Relaxed surfaces of Ba3BAsO3 (P63/mmc)

Miller indices refer to the conventional cell with roughly a = 5.5 Å, c = 13.6 Å. A slab's termination, or an adsorbate's site, needn't be the most stable one. Unless it was free, the lattice is the bulk crystal's, which may come from another functional.

A (11-20) slab (8 As, 8 B, 24 Ba and 24 O atoms), relaxed in r2SCAN:
64
Lattice="9.585 0 0 0 13.9141 0 0 0 26.5051" pbc="T T F"
O 2.902 3.479 7.955
O 6.683 10.436 7.955
Ba 0.631 3.479 8.782
Ba 8.954 10.436 8.782
B 3.543 3.479 9.131
B 6.042 10.436 9.131
Ba 6.564 1.407 9.29
O 4.934 3.479 9.271
Ba 6.564 5.55 9.29
Ba 3.021 8.364 9.29
O 4.651 10.436 9.271
Ba 3.021 12.507 9.29
As 0 0 9.399
As 0 6.957 9.399
O 2.765 3.479 10.342
O 6.82 10.436 10.342
O 7.489 3.479 10.525
O 2.096 10.436 10.525
As 4.792 0 11.745
B 8.188 3.479 11.73
O 9.57 3.479 11.735
As 4.792 6.957 11.745
O 0.015 10.436 11.735
B 1.397 10.436 11.73
Ba 1.66 1.452 11.876
Ba 4.893 3.479 11.938
Ba 1.66 5.505 11.876
Ba 7.925 8.409 11.876
Ba 4.692 10.436 11.938
Ba 7.925 12.463 11.876
O 7.482 3.479 12.929
O 2.103 10.436 12.929
O 2.69 3.479 13.576
O 6.895 10.436 13.576
Ba 6.453 1.452 14.629
Ba 0.101 3.479 14.567
Ba 6.453 5.505 14.629
Ba 3.132 8.409 14.629
Ba 9.484 10.436 14.567
Ba 3.132 12.463 14.629
As 0 0 14.76
B 3.395 3.479 14.775
O 4.778 3.479 14.771
As 0 6.957 14.76
O 4.807 10.436 14.771
B 6.19 10.436 14.775
O 2.697 3.479 15.98
O 6.888 10.436 15.98
O 7.557 3.479 16.163
O 2.028 10.436 16.163
As 4.792 0 17.106
As 4.792 6.957 17.106
Ba 1.771 1.407 17.215
O 0.142 3.479 17.234
Ba 1.771 5.55 17.215
Ba 7.814 8.364 17.215
O 9.443 10.436 17.234
Ba 7.814 12.507 17.215
B 8.336 3.479 17.374
B 1.249 10.436 17.374
Ba 5.424 3.479 17.723
Ba 4.161 10.436 17.723
O 7.694 3.479 18.55
O 1.891 10.436 18.55

A (11-20) slab (12 As, 12 B, 36 Ba and 36 O atoms), relaxed in r2SCAN with the first 36 atoms held:
96
Lattice="9.585 0 0 0 13.9141 0 0 0 32.039" pbc="T T F"
O 7.293 3.479 13.071
O 2.292 10.436 13.071
O 2.501 3.479 13.434
O 7.084 10.436 13.434
As 0 0 14.636
Ba 6.39 1.421 14.636
Ba 0 3.479 14.636
B 3.195 3.479 14.636
O 4.583 3.479 14.636
Ba 6.39 5.536 14.636
As 0 6.957 14.636
Ba 3.195 8.378 14.636
Ba 0 10.436 14.636
O 5.002 10.436 14.636
B 6.39 10.436 14.636
Ba 3.195 12.493 14.636
O 2.501 3.479 15.838
O 7.084 10.436 15.838
O 7.293 3.479 16.201
O 2.292 10.436 16.201
As 4.792 0 17.403
Ba 1.597 1.421 17.403
Ba 4.792 3.479 17.403
B 7.987 3.479 17.403
O 9.376 3.479 17.403
Ba 1.597 5.536 17.403
As 4.792 6.957 17.403
Ba 7.987 8.378 17.403
O 0.209 10.436 17.403
B 1.597 10.436 17.403
Ba 4.792 10.436 17.403
Ba 7.987 12.493 17.403
O 7.293 3.479 18.605
O 2.292 10.436 18.605
O 2.501 3.479 18.968
O 7.084 10.436 18.968
O 2.925 3.479 7.838
O 6.66 10.436 7.838
Ba 0.666 3.479 8.554
Ba 8.919 10.436 8.554
B 3.522 3.479 9.044
B 6.063 10.436 9.044
O 4.905 3.479 9.222
O 4.68 10.436 9.222
As 0 0 9.269
Ba 6.556 1.417 9.337
Ba 6.556 5.54 9.337
As 0 6.957 9.269
Ba 3.029 8.374 9.337
Ba 3.029 12.497 9.337
O 2.695 3.479 10.217
O 6.89 10.436 10.217
O 7.347 3.479 10.666
O 2.238 10.436 10.666
As 4.792 0 11.796
Ba 1.543 1.475 11.828
Ba 1.543 5.482 11.828
As 4.792 6.957 11.796
Ba 8.042 8.432 11.828
Ba 8.042 12.439 11.828
Ba 4.777 3.479 11.903
B 8.03 3.479 11.877
O 9.406 3.479 11.902
O 0.179 10.436 11.902
B 1.555 10.436 11.877
Ba 4.808 10.436 11.903
O 4.614 3.479 20.137
Ba 9.57 3.479 20.136
Ba 0.015 10.436 20.136
O 4.971 10.436 20.137
As 0 0 20.243
Ba 6.335 1.475 20.211
B 3.238 3.479 20.162
Ba 6.335 5.482 20.211
As 0 6.957 20.243
Ba 3.25 8.432 20.211
B 6.347 10.436 20.162
Ba 3.25 12.439 20.211
O 2.555 3.479 21.373
O 7.03 10.436 21.373
O 7.487 3.479 21.822
O 2.098 10.436 21.822
Ba 1.763 1.417 22.702
Ba 1.763 5.54 22.702
Ba 7.822 8.374 22.702
Ba 7.822 12.497 22.702
As 4.792 0 22.77
O 0.112 3.479 22.817
As 4.792 6.957 22.77
O 9.473 10.436 22.817
B 8.315 3.479 22.995
B 1.27 10.436 22.995
Ba 5.458 3.479 23.485
Ba 4.127 10.436 23.485
O 7.717 3.479 24.201
O 1.868 10.436 24.201
